Relaxed structures from a DFT study of WOBr3 adsorbed on W(110)

They can include metastable forms and reference structures, such as a clean host or a free molecule. Learned potentials proposed many of the starting structures, and made any amorphous part.

A slab (Br3OW65), relaxed in rev-vdW-DF2 with the first 32 atoms held:
69
Lattice="10.9878 0 0 -3.6626 10.3594 0 0 0 22.5" pbc="T T F"
W 0 0 6
W 2.747 0 6
W 5.494 0 6
W 8.241 0 6
W -0.916 2.59 6
W 1.831 2.59 6
W 4.578 2.59 6
W 7.325 2.59 6
W -1.831 5.18 6
W 0.916 5.18 6
W 3.663 5.18 6
W 6.41 5.18 6
W -2.747 7.769 6
W 0 7.769 6
W 2.747 7.769 6
W 5.494 7.769 6
W 0.916 1.295 8.243
W 3.663 1.295 8.243
W 6.41 1.295 8.243
W 9.156 1.295 8.243
W 0 3.885 8.243
W 2.747 3.885 8.243
W 5.494 3.885 8.243
W 8.241 3.885 8.243
W -0.916 6.475 8.243
W 1.831 6.475 8.243
W 4.578 6.475 8.243
W 7.325 6.475 8.243
W -1.831 9.064 8.243
W 0.916 9.064 8.243
W 3.663 9.064 8.243
W 6.41 9.064 8.243
W 2.743 0.006 10.476
W 5.517 0.008 10.474
W 8.251 0.003 10.476
W -0.916 2.59 10.495
W 1.84 2.576 10.483
W 4.571 2.596 10.481
W 7.331 2.596 10.493
W 0.906 5.165 10.474
W 3.663 5.18 10.487
W 6.408 5.186 10.488
W 9.154 5.181 10.496
W 0.001 7.738 10.482
W -2.736 7.758 10.5
W 2.746 7.792 10.506
W 5.476 7.791 10.509
W 7.324 10.357 10.481
W 6.435 1.297 12.614
W 9.16 1.272 12.648
W -0.008 3.869 12.627
W 5.522 3.866 12.642
W 1.816 6.461 12.641
W -1.875 9.074 12.62
W 0.871 9.114 12.621
W 0.906 1.282 12.652
W 3.63 1.313 12.703
W 2.765 3.853 12.669
W 8.247 3.886 12.658
W 4.633 6.417 12.667
W 7.335 6.466 12.658
W 6.395 9.068 12.661
W -0.909 6.477 12.801
W 3.7 9.062 12.932
W 1.618 7.964 14.727
O 3.321 8.833 14.825
Br 3.065 5.631 14.91
Br 4.285 0.084 15.091
Br -0.56 6.73 15.516

A slab (Br3OW65), relaxed in rev-vdW-DF2 with the first 32 atoms held:
69
Lattice="10.9878 0 0 -3.6626 10.3594 0 0 0 22.5" pbc="T T F"
W 0 0 6
W 2.747 0 6
W 5.494 0 6
W 8.241 0 6
W -0.916 2.59 6
W 1.831 2.59 6
W 4.578 2.59 6
W 7.325 2.59 6
W -1.831 5.18 6
W 0.916 5.18 6
W 3.663 5.18 6
W 6.41 5.18 6
W -2.747 7.769 6
W 0 7.769 6
W 2.747 7.769 6
W 5.494 7.769 6
W 0.916 1.295 8.243
W 3.663 1.295 8.243
W 6.41 1.295 8.243
W 9.156 1.295 8.243
W 0 3.885 8.243
W 2.747 3.885 8.243
W 5.494 3.885 8.243
W 8.241 3.885 8.243
W -0.916 6.475 8.243
W 1.831 6.475 8.243
W 4.578 6.475 8.243
W 7.325 6.475 8.243
W -1.831 9.064 8.243
W 0.916 9.064 8.243
W 3.663 9.064 8.243
W 6.41 9.064 8.243
W 2.791 0.031 10.444
W 5.502 0.001 10.482
W 10.965 0 10.472
W 1.826 2.598 10.498
W 4.58 2.61 10.499
W 7.326 2.582 10.484
W 10.068 2.566 10.466
W 0.916 5.182 10.492
W 3.662 5.196 10.481
W 6.409 5.174 10.493
W 9.155 5.164 10.48
W 8.229 7.726 10.475
W 0 7.781 10.518
W 2.728 7.799 10.5
W 5.499 7.766 10.509
W 4.583 10.347 10.498
W -1.88 9.167 12.515
W 3.736 1.256 12.631
W 6.407 1.26 12.648
W 5.515 3.892 12.647
W 8.237 3.873 12.632
W 4.572 6.459 12.637
W 9.168 1.282 12.658
W 0.877 1.35 12.687
W -0.034 3.854 12.658
W 2.786 3.871 12.702
W -0.938 6.428 12.746
W 1.869 6.425 12.653
W 3.632 9.05 12.663
W 6.363 9.077 12.723
W 7.371 6.478 12.754
W 0.866 9.039 12.995
W -1.459 8.112 14.62
Br 2.464 2.103 14.789
Br 0.52 5.444 14.786
O 0.312 8.768 14.857
Br 6.996 7.705 15.203

A slab (Br3OW65), relaxed in rev-vdW-DF2 with the first 32 atoms held:
69
Lattice="10.9878 0 0 -3.6626 10.3594 0 0 0 22.5" pbc="T T F"
W 0 0 6
W 2.747 0 6
W 5.494 0 6
W 8.241 0 6
W -0.916 2.59 6
W 1.831 2.59 6
W 4.578 2.59 6
W 7.325 2.59 6
W -1.831 5.18 6
W 0.916 5.18 6
W 3.663 5.18 6
W 6.41 5.18 6
W -2.747 7.769 6
W 0 7.769 6
W 2.747 7.769 6
W 5.494 7.769 6
W 0.916 1.295 8.243
W 3.663 1.295 8.243
W 6.41 1.295 8.243
W 9.156 1.295 8.243
W 0 3.885 8.243
W 2.747 3.885 8.243
W 5.494 3.885 8.243
W 8.241 3.885 8.243
W -0.916 6.475 8.243
W 1.831 6.475 8.243
W 4.578 6.475 8.243
W 7.325 6.475 8.243
W -1.831 9.064 8.243
W 0.916 9.064 8.243
W 3.663 9.064 8.243
W 6.41 9.064 8.243
W 2.743 0 10.494
W 5.508 0.013 10.484
W 1.829 2.585 10.474
W 4.581 2.592 10.48
W 7.322 2.594 10.492
W 10.057 2.564 10.456
W 0.913 5.21 10.495
W 3.644 5.197 10.507
W 6.422 5.171 10.502
W 9.163 5.15 10.497
W -2.745 7.77 10.487
W 0.026 7.783 10.491
W 2.748 7.78 10.491
W 5.492 7.764 10.487
W -3.658 10.345 10.473
W 4.575 10.354 10.492
W 3.676 1.317 12.63
W 6.406 1.296 12.65
W 9.136 1.275 12.609
W 0.005 3.823 12.622
W 2.794 3.857 12.618
W 7.299 6.496 12.648
W 0.95 1.284 12.704
W 5.513 3.891 12.655
W -0.947 6.515 12.661
W 4.573 6.481 12.666
W 0.946 9.049 12.677
W 3.643 9.035 12.656
W 6.398 9.048 12.652
W -1.91 9.122 12.681
W 8.248 3.903 12.784
W 1.876 6.433 12.929
W -0.142 5.211 14.694
O 1.51 6.13 14.842
Br -0.596 8.402 14.815
Br 0.535 2.535 15.09
Br 8.486 4.386 15.488

A slab (Br3OW65), relaxed in rev-vdW-DF2 with the first 32 atoms held:
69
Lattice="10.9878 0 0 -3.6626 10.3594 0 0 0 22.5" pbc="T T F"
W 0 0 6
W 2.747 0 6
W 5.494 0 6
W 8.241 0 6
W -0.916 2.59 6
W 1.831 2.59 6
W 4.578 2.59 6
W 7.325 2.59 6
W -1.831 5.18 6
W 0.916 5.18 6
W 3.663 5.18 6
W 6.41 5.18 6
W -2.747 7.769 6
W 0 7.769 6
W 2.747 7.769 6
W 5.494 7.769 6
W 0.916 1.295 8.243
W 3.663 1.295 8.243
W 6.41 1.295 8.243
W 9.156 1.295 8.243
W 0 3.885 8.243
W 2.747 3.885 8.243
W 5.494 3.885 8.243
W 8.241 3.885 8.243
W -0.916 6.475 8.243
W 1.831 6.475 8.243
W 4.578 6.475 8.243
W 7.325 6.475 8.243
W -1.831 9.064 8.243
W 0.916 9.064 8.243
W 3.663 9.064 8.243
W 6.41 9.064 8.243
W 3.648 5.128 10.444
W 0.005 0.002 10.493
W 2.754 0.002 10.484
W 1.813 2.581 10.499
W 4.579 2.582 10.482
W 7.29 2.598 10.5
W 10.056 2.585 10.482
W 0.906 5.182 10.498
W 6.398 5.176 10.518
W 9.154 5.179 10.492
W -2.733 7.776 10.48
W 0.021 7.781 10.466
W 2.739 7.79 10.472
W 5.531 7.795 10.475
W 1.844 10.358 10.498
W 4.583 10.356 10.509
W 4.464 6.487 12.515
W 0.916 1.273 12.647
W 3.694 1.309 12.649
W 9.169 1.306 12.637
W 2.808 3.828 12.631
W -1.823 9.072 12.632
W 6.412 1.329 12.663
W 0.025 3.852 12.703
W 8.299 3.865 12.653
W -0.898 6.517 12.658
W 1.766 6.492 12.688
W 7.361 6.512 12.746
W 0.931 9.058 12.658
W 3.634 9.104 12.722
W 6.421 9.021 12.754
W 5.501 3.939 12.993
W 5.599 6.44 14.62
Br 1.586 4.744 14.789
Br 8.774 5.463 14.785
O 5.572 4.552 14.856
Br 5.138 8.962 15.202

A slab (Br3OW65), relaxed in rev-vdW-DF2 with the first 32 atoms held:
69
Lattice="10.9878 0 0 -3.6626 10.3594 0 0 0 22.5" pbc="T T F"
W 0 0 6
W 2.747 0 6
W 5.494 0 6
W 8.241 0 6
W -0.916 2.59 6
W 1.831 2.59 6
W 4.578 2.59 6
W 7.325 2.59 6
W -1.831 5.18 6
W 0.916 5.18 6
W 3.663 5.18 6
W 6.41 5.18 6
W -2.747 7.769 6
W 0 7.769 6
W 2.747 7.769 6
W 5.494 7.769 6
W 0.916 1.295 8.243
W 3.663 1.295 8.243
W 6.41 1.295 8.243
W 9.156 1.295 8.243
W 0 3.885 8.243
W 2.747 3.885 8.243
W 5.494 3.885 8.243
W 8.241 3.885 8.243
W -0.916 6.475 8.243
W 1.831 6.475 8.243
W 4.578 6.475 8.243
W 7.325 6.475 8.243
W -1.831 9.064 8.243
W 0.916 9.064 8.243
W 3.663 9.064 8.243
W 6.41 9.064 8.243
W 2.735 -0.001 10.494
W 5.491 0 10.5
W 8.225 0.005 10.503
W 1.82 2.591 10.494
W 4.556 2.564 10.457
W 7.298 2.575 10.476
W 10.072 2.57 10.473
W -1.826 5.21 10.473
W 0.924 5.179 10.495
W 3.665 5.198 10.477
W 6.438 5.193 10.478
W -2.74 7.778 10.482
W 0.017 7.775 10.495
W 2.764 7.776 10.483
W 5.523 7.758 10.515
W 7.31 10.353 10.483
W 5.439 3.89 12.614
W 8.304 3.852 12.616
W -0.974 6.528 12.644
W -1.845 9.047 12.64
W 0.914 9.075 12.645
W 3.701 1.246 12.652
W 0.891 1.311 12.695
W 9.196 1.3 12.653
W -0.01 3.885 12.682
W 2.751 3.881 12.676
W 1.86 6.457 12.695
W 4.528 6.469 12.656
W 3.661 9.067 12.655
W 6.415 9.063 12.66
W 6.425 1.334 12.789
W 7.309 6.451 12.934
W 6.865 4.136 14.651
Br 2.44 2.182 14.787
Br 0.306 5.599 14.773
O 7.129 5.993 14.853
Br 6.607 1.763 15.565

A slab (Br3OW65), relaxed in rev-vdW-DF2 with the first 32 atoms held:
69
Lattice="10.9878 0 0 -3.6626 10.3594 0 0 0 22.5" pbc="T T F"
W 0 0 6
W 2.747 0 6
W 5.494 0 6
W 8.241 0 6
W -0.916 2.59 6
W 1.831 2.59 6
W 4.578 2.59 6
W 7.325 2.59 6
W -1.831 5.18 6
W 0.916 5.18 6
W 3.663 5.18 6
W 6.41 5.18 6
W -2.747 7.769 6
W 0 7.769 6
W 2.747 7.769 6
W 5.494 7.769 6
W 0.916 1.295 8.243
W 3.663 1.295 8.243
W 6.41 1.295 8.243
W 9.156 1.295 8.243
W 0 3.885 8.243
W 2.747 3.885 8.243
W 5.494 3.885 8.243
W 8.241 3.885 8.243
W -0.916 6.475 8.243
W 1.831 6.475 8.243
W 4.578 6.475 8.243
W 7.325 6.475 8.243
W -1.831 9.064 8.243
W 0.916 9.064 8.243
W 3.663 9.064 8.243
W 6.41 9.064 8.243
W 5.516 0.026 10.464
W 8.242 0.003 10.494
W -0.912 2.581 10.488
W 1.83 2.594 10.484
W 4.579 2.592 10.488
W 7.325 2.603 10.485
W 0.891 5.196 10.505
W 3.651 5.188 10.487
W 6.398 5.184 10.486
W 9.144 5.165 10.469
W -2.721 7.755 10.509
W -0.004 7.764 10.487
W 2.748 7.777 10.495
W 5.494 7.773 10.49
W -3.654 10.348 10.485
W -0.91 10.356 10.488
W 0.918 1.294 12.649
W 3.628 1.333 12.631
W 9.175 1.291 12.647
W -0.014 3.852 12.641
W 2.736 3.889 12.646
W 8.218 3.86 12.629
W 7.288 6.454 12.64
W 6.418 9.07 12.647
W 6.389 1.316 12.669
W 5.473 3.879 12.658
W 1.843 6.471 12.727
W 4.572 6.473 12.652
W 3.722 9.043 12.669
W -1.818 9.095 12.738
W 0.917 9.083 12.654
W -0.967 6.412 12.81
O -1.058 6.33 14.815
W 0.06 7.795 14.824
Br 2.465 10.009 14.834
Br 2.109 6.499 15.441
Br -1.713 9.428 15.483
